Relaxed structures: Cmcm Zr3AlN(010) on F-43m ZnS(110)

2 cells of Zr3AlN(010) on 3 of ZnS(110), with [100] along [1-1-2]; the film is strained by +3.5% and −2.1% in the plane and −0.1% along its normal. The learned potential PET-MAD placed the film on the substrate, for up to three pairs of terminations. DFT then relaxed up to 6 Å on each side of the interface, with the rest of the substrate held and the rest of the film rigid, and the same atoms of each slab alone.

The strained slab of Cmcm Zr3AlN(010) alone (8 Al, 8 N and 24 Zr atoms), relaxed in r2SCAN+rVV10:
40
Lattice="3.7975 5.3705 0 -7.595 5.3705 0 0 0 23.04" pbc="T T F"
Zr 0.433 3.031 6.612
Zr -2.471 5.084 6.612
Zr 2.332 5.716 6.612
Zr -0.572 7.769 6.612
Zr -5.766 5.4 7.468
Zr -3.867 8.086 7.468
N -0.103 1.396 7.929
N -3.834 4.034 7.928
N 1.796 4.081 7.929
N -1.935 6.719 7.928
Zr -1.968 2.715 8.545
Zr -0.07 5.4 8.545
Zr 1.199 2.489 9.409
Zr 3.098 5.175 9.409
Zr -3.237 5.626 9.408
Zr -1.338 8.311 9.408
Al -1.018 4.057 10.876
Al -5.766 5.401 10.859
Al 0.881 6.742 10.876
Al -3.867 8.086 10.859
Zr -0.339 1.562 12.23
Zr -3.598 3.867 12.227
Zr 1.56 4.247 12.23
Zr -1.699 6.552 12.227
Zr -4.814 6.743 13.255
Zr -2.916 9.428 13.255
N 0.879 2.714 13.698
N -2.917 5.399 13.696
N 2.778 5.399 13.698
N -1.018 8.085 13.696
Zr -1.018 4.057 14.086
Zr 0.881 6.742 14.086
Zr 0.197 1.185 15.181
Zr 2.096 3.87 15.181
Zr -4.131 4.244 15.18
Zr -2.232 6.929 15.18
Al -1.971 2.713 16.391
Al -0.072 5.398 16.391
Al -4.818 6.743 16.453
Al -2.919 9.428 16.453

The interface (8 Al, 8 N, 30 S, 30 Zn and 24 Zr atoms), relaxed in r2SCAN+rVV10:
100
Lattice="3.7975 5.3705 0 -7.595 5.3705 0 0 0 43.2" pbc="T T F"
S -3.799 4.121 6.768
S -0.002 4.121 6.768
S -3.799 9.491 6.768
Zn -1.902 3.067 7.333
Zn 1.896 3.067 7.333
Zn -1.902 8.438 7.333
Zn -3.796 5.366 8.708
Zn 0.002 5.366 8.708
Zn -3.796 10.737 8.708
S -1.898 1.343 8.809
S -5.695 6.714 8.809
S -1.898 6.714 8.809
Zn -1.898 2.696 10.716
Zn 1.9 2.696 10.716
S -3.796 4.047 10.666
S 0.001 4.047 10.666
Zn -1.898 8.066 10.716
S -3.796 9.418 10.666
Zn 0 0 12.586
S -1.899 1.343 12.586
Zn -3.798 5.37 12.586
Zn 0 5.37 12.586
S -5.696 6.713 12.586
S -1.899 6.713 12.586
Zn -1.899 2.685 14.485
Zn 1.899 2.685 14.485
S -3.797 4.028 14.485
S 0 4.028 14.485
Zn -1.899 8.056 14.485
S -3.798 9.398 14.485
Zn 0 0 16.384
S -1.899 1.343 16.384
Zn -3.798 5.37 16.384
Zn 0 5.37 16.384
S -5.696 6.713 16.384
S -1.899 6.713 16.384
Zn -1.899 2.685 18.282
Zn 1.899 2.685 18.282
S -3.797 4.028 18.282
S 0 4.028 18.282
Zn -1.899 8.056 18.282
S -3.798 9.398 18.282
Zn 0.054 5.464 20.132
S -1.85 1.425 20.233
Zn -3.796 5.296 20.212
Zn 3.766 5.345 20.24
S -5.689 6.646 20.152
S -1.93 6.664 20.157
Zn 1.967 2.952 21.627
S 0.121 4.181 22.047
Zn -1.809 2.821 22.144
S -3.875 3.926 22.058
Zn -2.02 7.953 22.056
S -3.788 9.469 22.202
Zn 1.274 4.661 24.104
S -1.176 1.916 24.198
Zn -4.805 4.461 24.166
S -2.369 6.915 24.153
Zn -3.675 9.841 25.085
Al -0.856 5.659 25.24
Al -2.694 3.274 25.277
S -5.577 7.17 25.576
Zr -0.073 3.2 26.363
Zr -3.489 5.748 26.373
Zr 1.726 6.049 26.403
Zr -1.518 8.27 26.376
Zr -6.537 5.769 27.514
Zr -4.617 8.553 27.514
N -0.789 1.765 27.907
N -4.632 4.484 27.857
N 1.075 4.457 27.869
N -2.767 7.188 27.904
Zr -2.704 3.157 28.313
Zr -0.855 5.787 28.304
Zr 2.283 5.636 29.35
Zr -2.037 8.682 29.343
Zr 0.399 2.94 29.361
Zr -3.953 6.009 29.359
Al -1.776 4.473 30.724
Al 0.122 7.158 30.724
Al -6.523 5.817 30.763
Al -4.624 8.503 30.763
Zr -1.113 1.986 32.152
Zr -4.347 4.275 32.151
Zr 0.786 4.671 32.152
Zr -2.448 6.96 32.151
Zr -5.576 7.158 33.157
Zr -3.677 9.843 33.157
N 0.129 3.122 33.603
N -3.691 5.825 33.602
N 2.028 5.808 33.603
N -1.793 8.51 33.602
Zr -1.781 4.475 34.008
Zr 0.117 7.16 34.008
Zr -0.569 1.605 35.076
Zr 1.33 4.29 35.076
Zr -4.889 4.662 35.077
Zr -2.991 7.347 35.077
Al -5.581 7.162 36.426
Al -3.682 9.847 36.426

The strained slab of Cmcm Zr3AlN(010) alone (8 Al, 8 N and 24 Zr atoms), relaxed in r2SCAN+rVV10:
40
Lattice="3.7975 5.3705 0 -7.595 5.3705 0 0 0 25.6" pbc="T T F"
Al -2.716 3.141 7.131
Al -0.817 5.826 7.131
Zr -0.155 3.345 8.484
Zr -3.376 5.622 8.483
Zr 1.743 6.03 8.484
Zr -1.477 8.307 8.483
Zr -6.512 5.826 9.589
Zr -4.614 8.512 9.589
N -0.816 1.798 9.914
N -4.614 4.484 9.914
N 1.083 4.483 9.914
N -2.716 7.169 9.914
Zr -2.716 3.141 10.376
Zr -0.817 5.826 10.376
Zr 0.426 2.934 11.413
Zr 2.325 5.619 11.413
Zr -3.958 6.033 11.413
Zr -2.059 8.719 11.413
Al -1.765 4.483 12.782
Al -6.511 5.827 12.822
Al 0.134 7.168 12.782
Al -4.613 8.513 12.822
Zr -1.101 1.996 14.21
Zr -4.335 4.285 14.209
Zr 0.797 4.681 14.21
Zr -2.437 6.97 14.209
Zr -5.564 7.168 15.216
Zr -3.665 9.853 15.216
N 0.141 3.132 15.661
N -3.68 5.835 15.661
N 2.039 5.818 15.661
N -1.781 8.52 15.661
Zr -1.77 4.485 16.067
Zr 0.129 7.17 16.067
Zr -0.557 1.615 17.135
Zr 1.342 4.3 17.135
Zr -4.878 4.672 17.135
Zr -2.979 7.357 17.135
Al -5.569 7.172 18.484
Al -3.67 9.857 18.484

The interface (8 Al, 8 N, 30 S, 30 Zn and 24 Zr atoms), relaxed in r2SCAN+rVV10:
100
Lattice="3.7975 5.3705 0 -7.595 5.3705 0 0 0 43.2" pbc="T T F"
S -3.799 4.121 7.314
S -0.002 4.121 7.314
S -3.799 9.491 7.314
Zn -1.902 3.067 7.879
Zn 1.896 3.067 7.879
Zn -1.902 8.438 7.879
Zn -3.796 5.366 9.254
Zn 0.002 5.366 9.254
Zn -3.796 10.737 9.254
S -1.898 1.343 9.355
S -5.695 6.714 9.355
S -1.898 6.714 9.355
S -3.796 4.047 11.212
S 0.001 4.047 11.212
S -3.796 9.418 11.212
Zn -1.898 2.696 11.262
Zn 1.9 2.696 11.262
Zn -1.898 8.066 11.262
Zn 0 0 13.132
S -1.899 1.343 13.132
Zn -3.798 5.37 13.132
Zn 0 5.37 13.132
S -5.696 6.713 13.132
S -1.899 6.713 13.132
Zn -1.899 2.685 15.031
Zn 1.899 2.685 15.031
S -3.797 4.028 15.031
S 0 4.028 15.031
Zn -1.899 8.056 15.031
S -3.798 9.398 15.031
Zn 0 0 16.93
S -1.899 1.343 16.93
Zn -3.798 5.37 16.93
Zn 0 5.37 16.93
S -5.696 6.713 16.93
S -1.899 6.713 16.93
Zn -1.899 2.685 18.828
Zn 1.899 2.685 18.828
S -3.797 4.028 18.828
S 0 4.028 18.828
Zn -1.899 8.056 18.828
S -3.798 9.398 18.828
S -5.689 6.616 20.611
Zn -3.732 5.399 20.702
Zn -0.022 5.417 20.708
S 1.918 6.654 20.672
S -1.882 6.792 20.834
Zn -3.797 10.652 20.799
Zn -5.592 8.04 22.37
Zn -1.862 2.66 22.485
S 0.058 3.929 22.504
S -3.689 4.045 22.574
Zn -1.908 8.26 22.703
S -3.853 9.463 22.772
S -5.488 6.513 24.204
S -1.838 1.575 24.558
Zn -3.768 5.009 24.712
Zn 0.307 3.982 24.769
S -1.637 7.732 25.112
Zn 2.639 4.822 25.359
Al 0.082 6.49 25.827
Al -1.872 4.068 26.135
Al -6.459 5.492 26.133
Al -5.178 7.842 26.071
Zr -1.234 1.588 27.335
Zr -4.478 3.774 27.334
Zr -2.7 6.557 27.303
Zr 0.593 4.248 27.422
Zr -3.904 9.433 28.273
Zr -5.752 6.737 28.514
N -3.86 5.369 28.804
N 1.842 5.42 28.847
N -1.975 8.056 28.753
N -0.071 2.703 28.875
Zr -1.975 4.044 29.291
Zr -0.053 6.729 29.27
Zr -5.082 4.21 30.237
Zr -0.749 1.166 30.307
Zr 1.171 3.865 30.325
Zr -3.167 6.919 30.251
Al -5.75 6.724 31.593
Al -3.851 9.409 31.593
Al -2.904 2.694 31.689
Al -1.005 5.38 31.689
Zr -0.372 2.915 33.122
Zr -3.545 5.159 33.117
Zr 1.526 5.6 33.122
Zr -1.646 7.844 33.117
Zr -6.702 5.381 33.9
Zr -4.803 8.066 33.9
N -0.934 1.302 34.597
N 0.965 3.987 34.597
N -4.883 4.091 34.592
N -2.984 6.776 34.592
Zr -2.911 2.696 35.031
Zr -1.012 5.382 35.031
Zr 0.443 2.349 35.938
Zr 2.341 5.034 35.938
Zr -4.353 5.733 35.934
Zr -2.454 8.418 35.934

The strained slab of Cmcm Zr3AlN(010) alone (8 Al, 8 N and 24 Zr atoms), relaxed in r2SCAN+rVV10:
40
Lattice="3.7975 5.3705 0 -7.595 5.3705 0 0 0 23.04" pbc="T T F"
Al -1.921 4.011 6.532
Al -0.023 6.695 6.531
Al -6.673 5.346 6.689
Al -4.766 8.044 6.689
Zr -1.272 1.537 7.865
Zr -4.471 3.799 7.864
Zr 0.627 4.222 7.865
Zr -2.572 6.484 7.864
Zr -5.72 6.696 8.943
Zr -3.821 9.381 8.951
N -0.03 2.672 9.317
N -3.814 5.348 9.315
N 1.869 5.358 9.318
N -1.915 8.033 9.316
Zr -1.922 4.01 9.819
Zr -0.024 6.696 9.817
Zr -0.705 1.137 10.804
Zr 1.192 3.821 10.804
Zr -5.036 4.2 10.802
Zr -3.138 6.883 10.803
Al -5.717 6.697 12.111
Al -3.819 9.382 12.111
Al -2.871 2.667 12.206
Al -0.972 5.352 12.206
Zr -0.34 2.888 13.639
Zr -3.512 5.132 13.634
Zr 1.559 5.573 13.639
Zr -1.613 7.817 13.634
Zr -6.669 5.353 14.417
Zr -4.77 8.039 14.417
N -0.901 1.274 15.114
N 0.998 3.959 15.114
N -4.85 4.063 15.109
N -2.951 6.749 15.109
Zr -2.878 2.669 15.548
Zr -0.98 5.354 15.548
Zr 0.476 2.322 16.456
Zr 2.374 5.007 16.456
Zr -4.32 5.706 16.451
Zr -2.422 8.391 16.451
